Relaxed structures from a DFT study of these cases:
- MoCl5 adsorbed on a full inhibitor layer of pinacolborane (bound by HBpin + H* → BC6H12O2* + H2; 2.8 per nm²) on amorphous SiO2 with 4.1 OH per nm²
- the reaction O-[C6H12BO2]* + MoCl5 → O-MoCl4* + [C6H12BO2]Cl at a full inhibitor layer of pinacolborane (bound by HBpin + H* → BC6H12O2* + H2; 2.8 per nm²) on amorphous SiO2 with 4.1 OH per nm²
- the reaction O-H* + MoCl5 → O-MoCl4* + HCl at a full inhibitor layer of pinacolborane (bound by HBpin + H* → BC6H12O2* + H2; 2.8 per nm²) on amorphous SiO2 with 4.1 OH per nm²
- MoCl5 adsorbed on a full inhibitor layer of pinacolborane (bound by HBpin + H* → BC6H12O2* + H2; 2.8 per nm²), less one molecule per cell, on amorphous SiO2 with 4.1 OH per nm²
- the reaction O-H* + MoCl5 → O-MoCl4* + HCl at a full inhibitor layer of pinacolborane (bound by HBpin + H* → BC6H12O2* + H2; 2.8 per nm²), less one molecule per cell, on amorphous SiO2 with 4.1 OH per nm²
- the reaction O-[C6H12BO2]* + MoCl5 → O-MoCl4* + [C6H12BO2]Cl at a full inhibitor layer of pinacolborane (bound by HBpin + H* → BC6H12O2* + H2; 2.8 per nm²), less one molecule per cell, on amorphous SiO2 with 4.1 OH per nm²

They can include metastable forms and reference structures, such as a clean host or a free molecule. Learned potentials proposed many of the starting structures, and made any amorphous part.

A slab (B4C24Cl5H56MoO68Si29, net moment 1 μB), relaxed in r2SCAN+rVV10 with the first 34 atoms held:
187
Lattice="12.0481 0 0 -0.1842 12.0409 0 0 0 30" pbc="T T F"
H 6.495 8.504 6
H 1.397 2.37 6.221
H 5.891 4.253 6.189
H 11.44 11.547 6.236
O 0.269 11.591 6.618
O 0.771 2.226 6.933
O 8.161 3.645 7.092
H 10.633 4.226 7.212
Si 6.606 3.958 7.436
Si 6.571 8.685 7.449
Si 0.771 0.764 7.654
O 7.192 10.182 7.744
H 2.94 4.14 7.884
Si 9.444 3.98 8.027
O 5.941 2.668 8.148
O 7.549 7.546 8.092
O 5.076 8.57 8.086
O 2.237 0.405 8.21
O 6.488 5.182 8.481
O 9.145 0.083 8.704
O 11.695 0.874 8.784
O 9.067 5.368 8.81
O 3.884 10.753 8.875
O 9.703 2.679 8.951
Si 7.654 6.183 8.968
Si 7.948 10.878 9.001
Si 3.326 0.06 9.346
Si 10.2 1.178 9.301
Si 4.285 9.267 9.312
O 8.806 9.659 9.647
O 2.968 8.441 9.835
O 6.863 11.426 10.101
O 5.329 9.28 10.562
O 2.308 11.819 10.685
Si 3.006 4.288 9.321
O 2.999 5.881 9.475
O 4.472 1.16 9.657
Si 5.356 2.514 9.66
O 4.372 3.74 9.994
O 1.781 3.541 10.077
O 7.332 6.437 10.534
Si 2.833 7.023 10.574
O 6.541 2.612 10.77
O 10.345 1.113 10.907
Si 9.167 9.48 11.228
O 1.381 6.801 11.264
O 11.726 3.3 11.541
O 10.625 10.058 11.54
Si 1.297 3.315 11.609
O 4.117 7.035 11.584
Si 7.077 11.517 11.701
O 9.032 3.19 11.772
O 8.995 7.971 11.758
Si 10.45 2.387 11.92
Si 4.968 8.393 11.917
Si 7.597 2.451 11.986
Si 7.665 7.059 11.984
Si 1.995 0.294 12.131
O 7.957 0.873 12.068
O 8.109 10.344 12.108
O 1.946 1.927 12.181
O 0.311 11.824 12.378
O 1.772 4.59 12.513
O 6.4 7.943 12.519
Si 1.221 6.113 12.741
O 5.806 11.38 12.687
Si 11.366 10.656 12.847
O 4.006 9.276 12.862
O 7.984 5.947 13.104
O 2.755 11.639 13.252
O 10.732 1.873 13.417
O 11.776 6.061 13.392
O 0.152 9.395 13.419
O 7.024 2.825 13.452
O 1.955 7.273 13.633
Si 3.381 10.307 13.944
O 10.303 11.324 13.902
H 4.239 4.893 14.044
H 7.8 10.181 14.055
H 3.004 2.816 14.252
Si 1.151 8.507 14.333
Si 5.938 11.354 14.339
Si 10.246 0.794 14.513
Si 8.525 5.823 14.625
Si 7.3 1.979 14.825
O 9.085 4.307 14.806
O 7.217 10.467 14.769
O 6.186 0.811 14.907
O 8.725 1.201 14.878
Si 11.337 6.495 14.91
O 9.773 6.848 14.885
O 2.287 9.523 14.856
O 4.566 10.75 14.934
C 4.185 5.111 15.113
O 1.765 4.92 15.205
H 4.096 6.189 15.239
C 3.058 2.895 15.337
O 0.171 7.777 15.415
H 9.772 4.187 15.472
H 5.121 4.782 15.568
H 3.991 2.431 15.662
C 3.02 4.364 15.724
O 7.362 6.247 15.662
O 11.141 0.948 15.836
H 2.222 2.334 15.765
O 11.604 5.289 15.994
O 6.969 2.959 16.064
B 0.852 4.874 16.216
H 8.723 9.59 16.512
B 7.347 7.137 16.699
O 0.897 11.969 16.711
O 6.36 8.073 16.836
B 11.848 0.394 16.851
H 2.706 6.756 17.087
H 1.742 9.47 17.088
H 6.876 10.716 17.126
B 7.396 3.015 17.347
C 2.827 4.591 17.257
O 1.36 4.482 17.42
H 3.31 11.247 17.399
H 10.057 9.058 17.545
C 9.048 9.474 17.547
H 0.041 9.614 17.546
H 4.287 6.145 17.591
C 3.212 5.996 17.69
O 8.322 7.204 17.67
H 5.23 10.348 17.655
C 1.062 9.851 17.846
O 8.278 2.119 17.889
H 3.193 2.558 17.857
C 6.284 10.251 17.91
H 4.589 3.642 17.994
H 9.08 10.46 18.014
C 1.267 11.351 17.982
O 11.363 0.302 18.13
C 3.508 3.564 18.12
C 6.623 8.785 18.08
O 6.972 3.989 18.216
H 9.728 4.349 18.185
C 2.731 11.635 18.238
H 3.122 0.657 18.33
C 8.146 8.509 18.305
H 10.679 2.859 18.355
H 2.941 6.141 18.736
H 1.233 1.986 18.792
C 9.956 3.509 18.848
H 4.69 8.26 18.825
H 1.283 9.346 18.787
H 6.463 10.787 18.846
C 0.261 12.012 18.99
Cl 11.767 6.61 19.067
C 5.73 8.158 19.141
C 8.703 2.7 19.154
H 3.271 3.744 19.17
H 3.065 11.133 19.15
H 5.946 7.095 19.26
C 7.479 3.598 19.529
C 0.946 1.283 19.576
H 9.825 0.993 19.738
H 6.096 1.928 19.668
H 8.493 5.491 19.733
H 11.302 10.225 19.684
H 10.409 3.902 19.76
H 9.623 8.249 19.841
C 8.553 8.443 19.762
C 8.999 1.584 20.13
H 5.844 8.653 20.106
C 11.834 11.085 20.09
H 1.801 1.123 20.236
H 0.146 1.742 20.16
C 6.369 2.826 20.228
H 8.357 9.405 20.242
H 8.138 0.93 20.261
H 5.489 3.465 20.305
C 7.836 4.842 20.309
H 8.019 7.667 20.306
H 6.928 5.398 20.552
H 0.632 10.722 20.677
H 11.162 11.617 20.765
Cl 2.295 7.943 21.034
H 9.283 1.993 21.103
Mo 0.453 6.574 21.106
H 6.669 2.533 21.235
H 8.327 4.575 21.246
Cl 1.948 4.873 21.35
Cl 11.036 5.187 22.194
Cl 11.527 8.241 22.31

A slab (B4C24Cl5H56MoO68Si29, net moment 1 μB), relaxed in r2SCAN+rVV10 with the first 34 atoms held:
187
Lattice="12.0481 0 0 -0.1842 12.0409 0 0 0 30" pbc="T T F"
H 6.495 8.504 6
H 1.397 2.37 6.221
H 5.891 4.253 6.189
H 11.44 11.547 6.236
O 0.269 11.591 6.618
O 0.771 2.226 6.933
O 8.161 3.645 7.092
H 10.633 4.226 7.212
Si 6.606 3.958 7.436
Si 6.571 8.685 7.449
Si 0.771 0.764 7.654
O 7.192 10.182 7.744
H 2.94 4.14 7.884
Si 9.444 3.98 8.027
O 5.941 2.668 8.148
O 7.549 7.546 8.092
O 5.076 8.57 8.086
O 2.237 0.405 8.21
O 6.488 5.182 8.481
O 9.145 0.083 8.704
O 11.695 0.874 8.784
O 9.067 5.368 8.81
O 3.884 10.753 8.875
O 9.703 2.679 8.951
Si 7.654 6.183 8.968
Si 7.948 10.878 9.001
Si 3.326 0.06 9.346
Si 10.2 1.178 9.301
Si 4.285 9.267 9.312
O 8.806 9.659 9.647
O 2.968 8.441 9.835
O 6.863 11.426 10.101
O 5.329 9.28 10.562
O 2.308 11.819 10.685
Si 3.001 4.281 9.324
O 2.971 5.873 9.489
O 4.471 1.162 9.658
Si 5.356 2.516 9.66
O 4.374 3.745 9.992
O 1.786 3.515 10.079
O 7.33 6.437 10.534
Si 2.828 7.026 10.579
O 6.541 2.615 10.771
O 10.345 1.109 10.906
Si 9.17 9.476 11.226
O 1.379 6.833 11.283
O 11.73 3.29 11.547
O 10.633 10.046 11.529
Si 1.302 3.307 11.614
O 4.12 7.032 11.58
Si 7.08 11.512 11.701
O 9.035 3.185 11.776
O 8.993 7.968 11.759
Si 10.453 2.379 11.922
Si 4.966 8.393 11.915
Si 7.598 2.448 11.986
Si 7.661 7.058 11.984
Si 1.999 0.292 12.134
O 7.956 0.87 12.063
O 8.118 10.344 12.107
O 1.954 1.926 12.201
O 0.314 11.82 12.374
O 1.77 4.599 12.495
O 6.399 7.947 12.519
Si 1.215 6.114 12.743
O 5.812 11.368 12.69
Si 11.377 10.643 12.834
O 4 9.27 12.861
O 7.969 5.945 13.106
O 2.759 11.634 13.253
O 10.734 1.855 13.416
O 11.768 6.069 13.389
O 0.173 9.382 13.394
O 7.027 2.817 13.453
O 1.957 7.243 13.672
Si 3.381 10.301 13.946
O 10.31 11.3 13.891
H 4.177 4.47 13.99
H 7.809 10.176 14.068
Si 1.152 8.502 14.335
Si 5.942 11.343 14.342
Si 10.247 0.769 14.503
Si 8.52 5.822 14.623
H 2.921 2.498 14.676
Si 7.307 1.962 14.821
O 9.094 4.311 14.791
O 7.218 10.456 14.778
O 6.184 0.803 14.909
O 8.725 1.171 14.862
H 4.034 6.004 14.859
Si 11.321 6.508 14.904
O 9.758 6.862 14.871
O 2.288 9.517 14.858
O 4.57 10.737 14.935
C 4.139 4.927 14.981
O 1.717 4.752 15.192
O 0.153 7.793 15.413
H 9.768 4.187 15.47
H 5.088 4.723 15.481
C 3.035 2.813 15.714
O 7.369 6.236 15.679
O 11.127 0.914 15.835
C 2.999 4.329 15.776
O 11.591 5.307 15.988
H 3.99 2.43 16.08
O 7.004 2.94 16.066
B 0.843 4.916 16.226
H 2.227 2.362 16.294
H 2.648 6.931 16.515
H 8.781 9.588 16.55
O 0.931 11.984 16.649
B 7.375 7.13 16.713
B 11.887 0.403 16.83
O 6.397 8.074 16.857
H 1.934 9.564 17.141
C 2.852 4.889 17.225
H 4.244 6.55 17.168
H 6.918 10.71 17.156
B 7.431 2.993 17.349
C 3.176 6.373 17.292
H 3.425 11.448 17.271
O 1.397 4.766 17.464
H 10.11 9.051 17.588
C 9.097 9.462 17.586
O 8.357 7.191 17.678
H 0.256 9.651 17.692
H 5.274 10.344 17.693
O 8.363 2.141 17.878
C 1.279 9.962 17.913
C 6.33 10.244 17.942
C 1.399 11.478 17.936
O 11.464 0.364 18.134
H 3.169 0.916 18.068
H 4.673 4.172 18.084
C 6.666 8.776 18.104
H 9.122 10.443 18.065
C 2.852 11.877 18.094
O 6.946 3.92 18.236
H 3.294 3.088 18.334
C 3.601 4.131 18.288
H 9.667 4.45 18.317
H 2.872 6.762 18.265
C 8.187 8.49 18.328
H 10.699 3.01 18.453
H 1.289 2.145 18.636
C 9.924 3.595 18.95
H 4.731 8.275 18.857
H 1.579 9.534 18.872
H 6.515 10.775 18.88
C 0.59 0.11 18.953
Cl 11.85 6.839 19.018
H 3.255 11.494 19.035
C 8.715 2.697 19.179
C 5.77 8.146 19.162
H 3.419 4.588 19.263
H 5.967 7.076 19.259
C 1.062 1.465 19.46
H 6.157 1.735 19.546
C 7.425 3.498 19.548
H 9.924 1.039 19.734
C 8.583 8.404 19.787
H 11.548 10.364 19.778
H 10.323 3.972 19.893
H 8.314 5.431 19.883
H 9.655 8.228 19.878
H 1.948 1.372 20.092
C 9.051 1.561 20.119
H 0.265 1.917 20.051
H 5.902 8.62 20.135
C 0.008 11.266 20.117
H 8.23 0.848 20.193
C 6.339 2.621 20.159
H 5.413 3.192 20.222
H 8.057 7.609 20.31
H 8.363 9.352 20.283
C 7.667 4.724 20.397
H 6.716 5.216 20.616
H 0.888 10.974 20.693
H 11.384 11.808 20.784
Cl 2.668 7.187 20.986
H 9.275 1.946 21.117
Mo 0.457 6.571 21.068
H 6.614 2.299 21.165
H 8.128 4.443 21.346
Cl 1.231 4.456 21.363
Cl 10.608 5.843 22.13
Cl 0.159 8.48 22.271

A slab (B4C24Cl5H56MoO68Si29, net moment 1 μB), relaxed in r2SCAN+rVV10 with the first 34 atoms held:
187
Lattice="12.0481 0 0 -0.1842 12.0409 0 0 0 30" pbc="T T F"
H 6.495 8.504 6
H 1.397 2.37 6.221
H 5.891 4.253 6.189
H 11.44 11.547 6.236
O 0.269 11.591 6.618
O 0.771 2.226 6.933
O 8.161 3.645 7.092
H 10.633 4.226 7.212
Si 6.606 3.958 7.436
Si 6.571 8.685 7.449
Si 0.771 0.764 7.654
O 7.192 10.182 7.744
H 2.94 4.14 7.884
Si 9.444 3.98 8.027
O 5.941 2.668 8.148
O 7.549 7.546 8.092
O 5.076 8.57 8.086
O 2.237 0.405 8.21
O 6.488 5.182 8.481
O 9.145 0.083 8.704
O 11.695 0.874 8.784
O 9.067 5.368 8.81
O 3.884 10.753 8.875
O 9.703 2.679 8.951
Si 7.654 6.183 8.968
Si 7.948 10.878 9.001
Si 3.326 0.06 9.346
Si 10.2 1.178 9.301
Si 4.285 9.267 9.312
O 8.806 9.659 9.647
O 2.968 8.441 9.835
O 6.863 11.426 10.101
O 5.329 9.28 10.562
O 2.308 11.819 10.685
Si 3.003 4.287 9.324
O 2.981 5.88 9.483
O 4.471 1.162 9.658
Si 5.357 2.516 9.661
O 4.373 3.744 9.993
O 1.784 3.534 10.085
O 7.322 6.442 10.53
Si 2.828 7.026 10.58
O 6.539 2.614 10.775
O 10.344 1.11 10.907
Si 9.165 9.478 11.23
O 1.382 6.819 11.285
O 11.728 3.292 11.544
O 10.624 10.05 11.545
Si 1.298 3.315 11.618
O 4.119 7.031 11.582
Si 7.077 11.517 11.698
O 9.036 3.186 11.774
O 8.989 7.968 11.76
Si 10.453 2.38 11.924
Si 4.966 8.391 11.915
Si 7.6 2.45 11.988
Si 7.658 7.057 11.981
Si 1.991 0.294 12.13
O 7.957 0.872 12.067
O 8.109 10.345 12.109
O 1.953 1.929 12.194
O 0.301 11.832 12.365
O 1.758 4.597 12.52
O 6.397 7.945 12.522
O 5.799 11.383 12.676
Si 1.208 6.119 12.756
Si 11.375 10.653 12.846
O 3.995 9.271 12.856
O 7.963 5.926 13.085
O 2.736 11.629 13.259
O 10.737 1.865 13.422
O 11.754 6.079 13.387
O 0.183 9.4 13.401
O 7.036 2.819 13.459
O 1.944 7.259 13.674
Si 3.37 10.294 13.942
O 10.317 11.314 13.91
H 4.177 4.669 14.065
H 7.81 10.2 14.061
Si 5.929 11.354 14.326
H 2.879 2.665 14.439
Si 1.142 8.512 14.354
Si 10.263 0.784 14.521
Si 8.507 5.797 14.604
Si 7.318 1.964 14.826
O 9.103 4.295 14.776
O 7.188 10.442 14.76
O 6.191 0.807 14.905
O 8.733 1.167 14.879
Si 11.293 6.52 14.899
O 9.724 6.861 14.858
O 2.295 9.511 14.876
O 4.561 10.748 14.921
C 4.13 4.981 15.11
H 4.074 6.068 15.142
O 1.699 4.866 15.217
O 0.126 7.801 15.414
C 2.927 2.833 15.515
H 9.77 4.179 15.464
H 5.054 4.664 15.597
O 7.326 6.168 15.646
C 2.942 4.327 15.782
O 11.144 0.964 15.855
H 3.833 2.355 15.894
H 2.054 2.362 15.974
O 11.543 5.319 15.988
O 7.007 2.929 16.078
B 0.787 4.911 16.231
H 8.45 9.53 16.413
O 0.468 11.321 16.617
B 7.29 7.035 16.699
H 3.098 11.404 16.737
B 11.88 0.362 16.824
H 2.674 6.818 16.863
O 6.245 7.895 16.902
H 6.558 10.55 17.136
C 2.756 4.692 17.29
H 2.646 0.869 17.4
B 7.44 3.025 17.355
H 9.897 9.145 17.352
H 2.171 9.275 17.356
C 8.856 9.467 17.421
O 1.292 4.613 17.46
H 4.232 6.26 17.478
C 3.154 6.132 17.566
O 8.304 7.159 17.623
C 2.601 11.85 17.596
H 4.993 10.071 17.799
C 1.27 11.161 17.833
O 8.508 2.327 17.856
H 8.821 10.466 17.862
H 0.539 9.14 18.017
C 6.069 10.058 17.973
O 11.892 0.825 18.114
H 4.493 3.754 18.121
C 6.533 8.625 18.131
C 1.479 9.684 18.092
H 3.037 2.739 18.152
C 3.412 3.753 18.269
O 6.819 3.84 18.27
H 9.427 4.798 18.344
C 8.085 8.456 18.259
H 10.696 3.559 18.515
H 3.254 11.742 18.464
H 2.855 6.402 18.579
H 10.854 10.428 18.813
H 6.278 10.623 18.886
C 0.395 11.894 18.912
C 9.807 3.992 18.978
H 4.695 8.005 19.032
Cl 11.899 6.698 19.146
H 1.904 9.525 19.087
C 8.77 2.898 19.173
H 3.201 4.084 19.288
H 6.035 6.892 19.335
C 5.761 7.945 19.252
H 6.426 1.502 19.497
H 1.976 1.385 19.551
C 7.366 3.456 19.567
C 11.43 10.965 19.563
H 10.29 1.525 19.731
H 9.684 8.336 19.687
C 8.598 8.428 19.683
H 10.094 4.415 19.941
C 1.36 0.596 19.977
H 7.92 5.493 19.974
H 8.658 0.945 20.097
C 9.306 1.821 20.087
C 6.445 2.385 20.139
H 5.433 2.785 20.206
H 5.938 8.434 20.211
H 8.345 9.362 20.19
H -0.12 10.238 20.206
H 10.742 11.544 20.178
H 8.178 7.601 20.253
C 7.405 4.67 20.466
H 1.814 11.949 20.535
H 0.663 1.054 20.682
H 6.388 4.985 20.711
H 6.763 2.084 21.137
H 9.402 2.204 21.107
Mo 0.424 6.347 21.205
Cl 0.814 4.1 21.331
Cl 2.698 6.566 21.338
H 7.923 4.438 21.399
Cl 0.361 8.391 22.238
Cl 10.559 5.911 22.377

A slab (B4C24H56O68Si29), relaxed in r2SCAN+rVV10 with the first 34 atoms held:
181
Lattice="12.0481 0 0 -0.1842 12.0409 0 0 0 30" pbc="T T F"
H 6.495 8.504 6
H 1.397 2.37 6.221
H 5.891 4.253 6.189
H 11.44 11.547 6.235
O 0.269 11.591 6.618
O 0.771 2.226 6.933
O 8.161 3.645 7.092
H 10.633 4.226 7.212
Si 6.606 3.958 7.436
Si 6.571 8.685 7.449
Si 0.771 0.764 7.654
O 7.192 10.182 7.744
H 2.94 4.14 7.884
Si 9.444 3.98 8.027
O 5.941 2.668 8.148
O 7.549 7.546 8.092
O 5.076 8.57 8.086
O 2.237 0.405 8.21
O 6.488 5.182 8.481
O 9.145 0.083 8.704
O 11.695 0.874 8.784
O 9.067 5.368 8.81
O 3.884 10.753 8.875
O 9.703 2.679 8.951
Si 7.654 6.183 8.968
Si 7.948 10.878 9.001
Si 3.326 0.06 9.346
Si 10.2 1.178 9.301
Si 4.285 9.267 9.312
O 8.806 9.659 9.647
O 2.968 8.441 9.835
O 6.863 11.426 10.101
O 5.329 9.28 10.562
O 2.308 11.819 10.685
Si 3.013 4.293 9.331
O 3.012 5.89 9.463
O 4.472 1.161 9.659
Si 5.363 2.513 9.663
O 4.383 3.743 9.992
O 1.801 3.587 10.145
O 7.306 6.455 10.518
Si 2.842 7.02 10.573
O 6.549 2.608 10.778
O 10.349 1.106 10.907
Si 9.165 9.474 11.227
O 1.397 6.786 11.276
O 10.624 10.052 11.53
O 11.742 3.274 11.576
O 4.127 7.028 11.581
Si 1.312 3.32 11.671
Si 7.078 11.512 11.698
O 9.049 3.173 11.791
O 8.99 7.962 11.752
Si 10.463 2.361 11.943
Si 4.971 8.389 11.912
Si 7.609 2.441 11.994
Si 7.653 7.057 11.967
Si 1.998 0.298 12.132
O 7.965 0.862 12.069
O 8.107 10.336 12.107
O 1.978 1.93 12.215
O 0.301 11.849 12.354
O 6.403 7.951 12.522
O 1.728 4.588 12.622
O 5.798 11.383 12.674
Si 1.185 6.122 12.753
O 3.993 9.262 12.849
Si 11.388 10.654 12.821
O 7.945 5.897 13.039
O 0.228 9.406 13.336
O 2.737 11.619 13.256
O 10.742 1.834 13.44
O 11.727 6.106 13.372
O 7.047 2.803 13.468
O 1.925 7.237 13.689
Si 3.376 10.287 13.936
O 10.332 11.284 13.904
H 7.784 10.162 14.015
Si 1.14 8.521 14.334
Si 5.935 11.346 14.324
Si 10.264 0.745 14.53
Si 8.478 5.816 14.564
O 7.207 10.445 14.737
Si 7.327 1.944 14.833
O 9.092 4.33 14.791
O 9.673 6.913 14.778
O 6.193 0.794 14.915
O 8.737 1.139 14.882
Si 11.241 6.579 14.867
O 2.3 9.503 14.868
O 4.567 10.733 14.916
H 4.24 3.932 15.222
H 3.814 6.303 15.212
H 9.8 4.261 15.446
O 0.08 7.857 15.376
O 7.273 6.222 15.568
O 1.714 4.816 15.744
O 11.122 0.885 15.89
O 11.461 5.415 15.988
O 7.04 2.916 16.083
C 3.85 3.787 16.23
H 8.646 9.452 16.243
H 3.349 2.821 16.266
C 3.564 6.256 16.271
B 0.66 5.189 16.523
H 2.897 7.09 16.501
C 2.912 4.921 16.579
B 7.32 7.106 16.606
O 0.448 11.214 16.594
H 3.068 11.431 16.617
B 11.871 0.257 16.83
H 4.485 6.386 16.838
O 6.364 8.065 16.805
H 4.7 3.778 16.914
H 6.868 10.698 17.088
H 10.092 9.029 17.167
C 9.07 9.406 17.245
H 2.569 0.852 17.337
H 2.307 9.241 17.281
B 7.48 3.019 17.353
O 8.351 7.15 17.517
C 2.583 11.834 17.502
H 9.09 10.423 17.644
O 0.947 5.358 17.845
H 5.28 10.314 17.763
C 1.299 11.068 17.777
O 8.494 2.257 17.875
H 1.618 2.813 17.852
C 6.356 10.221 17.92
C 2.307 4.857 18.028
C 6.721 8.756 18.037
H 0.698 8.988 17.972
C 1.597 9.602 18.024
O 11.913 0.695 18.135
C 8.256 8.47 18.129
O 6.923 3.904 18.248
H 9.651 4.638 18.24
H 3.279 11.742 18.339
H 10.786 3.292 18.466
C 2.167 3.442 18.554
H 3.145 2.994 18.742
H 10.928 10.244 18.748
H 2.969 6.78 18.758
H 6.62 10.748 18.841
C 9.953 3.834 18.916
H 4.86 8.19 18.912
C 0.432 11.741 18.89
C 3.017 5.73 19.04
H 2.049 9.479 19.012
H 4.067 5.437 19.116
C 8.818 2.85 19.163
H 6.164 7.037 19.229
C 5.92 8.098 19.15
H 1.603 3.467 19.487
C 7.471 3.545 19.548
H 9.864 8.106 19.493
C 8.815 8.405 19.533
C 11.482 10.779 19.513
H 2.081 1.142 19.592
H 6.352 1.686 19.599
H 10.198 1.339 19.73
H 10.303 4.288 19.845
H 8.198 5.548 19.819
C 1.407 0.387 19.984
H 2.552 5.613 20.02
H 8.759 9.387 20.009
C 9.261 1.751 20.104
H 6.102 8.576 20.115
H -0.061 10.048 20.147
H 10.775 11.335 20.129
H 8.524 0.949 20.157
C 6.471 2.595 20.194
H 8.277 7.688 20.151
H 5.503 3.094 20.253
C 7.64 4.799 20.376
H 1.809 11.69 20.537
H 6.662 5.21 20.636
H 0.72 0.865 20.685
H 9.426 2.149 21.108
H 6.777 2.316 21.203
H 8.17 4.575 21.305

A slab (B4C24H56O68Si29), relaxed in r2SCAN+rVV10 with the first 34 atoms held:
181
Lattice="12.0481 0 0 -0.1842 12.0409 0 0 0 30" pbc="T T F"
H 6.495 8.504 6
H 1.397 2.37 6.221
H 5.891 4.253 6.189
H 11.44 11.547 6.235
O 0.269 11.591 6.618
O 0.771 2.226 6.933
O 8.161 3.645 7.092
H 10.633 4.226 7.212
Si 6.606 3.958 7.436
Si 6.571 8.685 7.449
Si 0.771 0.764 7.654
O 7.192 10.182 7.744
H 2.94 4.14 7.884
Si 9.444 3.98 8.027
O 5.941 2.668 8.148
O 7.549 7.546 8.092
O 5.076 8.57 8.086
O 2.237 0.405 8.21
O 6.488 5.182 8.481
O 9.145 0.083 8.704
O 11.695 0.874 8.784
O 9.067 5.368 8.81
O 3.884 10.753 8.875
O 9.703 2.679 8.951
Si 7.654 6.183 8.968
Si 7.948 10.878 9.001
Si 3.326 0.06 9.346
Si 10.2 1.178 9.301
Si 4.285 9.267 9.312
O 8.806 9.659 9.647
O 2.968 8.441 9.835
O 6.863 11.426 10.101
O 5.329 9.28 10.562
O 2.308 11.819 10.685
Si 3.01 4.291 9.325
O 3.003 5.885 9.47
O 4.472 1.161 9.659
Si 5.359 2.514 9.661
O 4.377 3.742 9.994
O 1.791 3.558 10.106
O 7.319 6.445 10.526
Si 2.835 7.021 10.575
O 6.543 2.609 10.775
O 10.346 1.112 10.907
Si 9.164 9.479 11.229
O 1.391 6.791 11.275
O 10.621 10.056 11.543
Si 1.305 3.319 11.636
O 11.734 3.29 11.558
O 4.122 7.03 11.581
Si 7.076 11.519 11.697
O 9.039 3.185 11.78
O 8.99 7.969 11.758
Si 10.456 2.378 11.929
Si 4.968 8.389 11.913
Si 7.603 2.449 11.99
Si 7.659 7.057 11.976
Si 1.992 0.295 12.13
O 7.961 0.871 12.073
O 8.103 10.342 12.107
O 1.96 1.929 12.2
O 0.3 11.84 12.367
O 6.4 7.944 12.522
O 1.76 4.589 12.56
O 5.793 11.393 12.669
Si 1.212 6.12 12.758
Si 11.372 10.66 12.843
O 3.999 9.269 12.855
O 7.971 5.919 13.068
O 2.735 11.625 13.257
O 10.731 1.863 13.428
O 11.759 6.08 13.389
O 0.183 9.41 13.397
O 7.037 2.82 13.461
O 1.944 7.274 13.656
Si 3.372 10.291 13.939
O 10.309 11.315 13.905
H 7.783 10.184 14.012
H 4.256 4.958 14.285
Si 1.14 8.517 14.348
Si 5.928 11.359 14.318
H 3.009 2.887 14.408
Si 10.252 0.78 14.523
Si 8.5 5.815 14.594
O 7.202 10.461 14.733
Si 7.312 1.968 14.83
O 9.068 4.309 14.815
O 9.726 6.866 14.842
O 6.186 0.809 14.905
O 8.729 1.175 14.892
Si 11.295 6.523 14.899
O 2.296 9.512 14.876
O 4.563 10.747 14.917
O 1.736 4.984 15.318
C 4.158 5.156 15.355
O 0.127 7.805 15.407
C 2.996 2.953 15.496
H 9.748 4.206 15.493
H 4.081 6.234 15.497
O 7.301 6.234 15.599
H 5.068 4.803 15.843
O 11.132 0.943 15.863
H 2.115 2.418 15.86
H 3.895 2.465 15.877
C 2.955 4.419 15.9
O 11.532 5.324 15.989
O 6.986 2.924 16.086
B 0.77 4.935 16.284
H 8.609 9.498 16.277
B 7.301 7.12 16.635
O 0.356 11.219 16.648
H 3.001 11.172 16.702
B 11.851 0.322 16.831
O 6.308 8.04 16.829
H 6.786 10.69 17.048
H 2.637 6.794 17.233
H 10.036 9.114 17.247
H 2.615 0.701 17.269
B 7.47 3.106 17.334
C 9.004 9.466 17.291
C 2.682 4.634 17.426
H 1.966 9.128 17.375
O 1.215 4.55 17.511
C 2.537 11.691 17.536
O 8.322 7.2 17.556
H 5.189 10.3 17.693
H 8.99 10.485 17.685
O 8.606 2.508 17.813
C 1.188 11.065 17.842
C 3.065 6.03 17.887
H 4.149 6.15 17.888
C 6.261 10.228 17.878
C 6.646 8.772 18.044
O 11.926 0.824 18.107
H 2.93 2.597 18.072
C 1.351 9.59 18.146
H 4.382 3.605 18.222
C 8.187 8.518 18.161
H 0.393 9.071 18.177
C 3.294 3.589 18.324
O 6.824 3.903 18.25
H 9.437 5.023 18.259
H 10.748 3.834 18.418
H 3.206 11.619 18.397
H 6.493 10.781 18.793
C 9.854 4.24 18.895
H 2.687 6.19 18.898
H 4.782 8.236 18.941
H 10.763 10.498 18.901
C 0.386 11.874 18.917
C 8.864 3.107 19.118
H 1.856 9.457 19.106
C 5.844 8.146 19.175
H 6.083 7.088 19.287
H 3.036 3.8 19.364
H 2.084 1.278 19.483
C 7.439 3.597 19.535
H 9.787 8.212 19.548
H 6.592 1.599 19.553
C 8.728 8.476 19.574
C 11.383 11.029 19.62
H 10.446 1.791 19.655
H 10.155 4.694 19.842
C 1.418 0.555 19.945
H 7.904 5.668 19.855
H 8.845 1.154 20.049
C 9.458 2.055 20.028
H 8.636 9.458 20.043
H 6.032 8.653 20.123
C 6.596 2.499 20.172
H 8.207 7.747 20.19
H 10.742 11.673 20.221
H 5.569 2.853 20.269
H 11.85 10.296 20.28
C 7.435 4.844 20.389
H 1.829 11.881 20.517
H 0.767 1.087 20.641
H 6.409 5.121 20.636
H 9.553 2.441 21.046
H 6.968 2.238 21.164
H 7.976 4.671 21.322
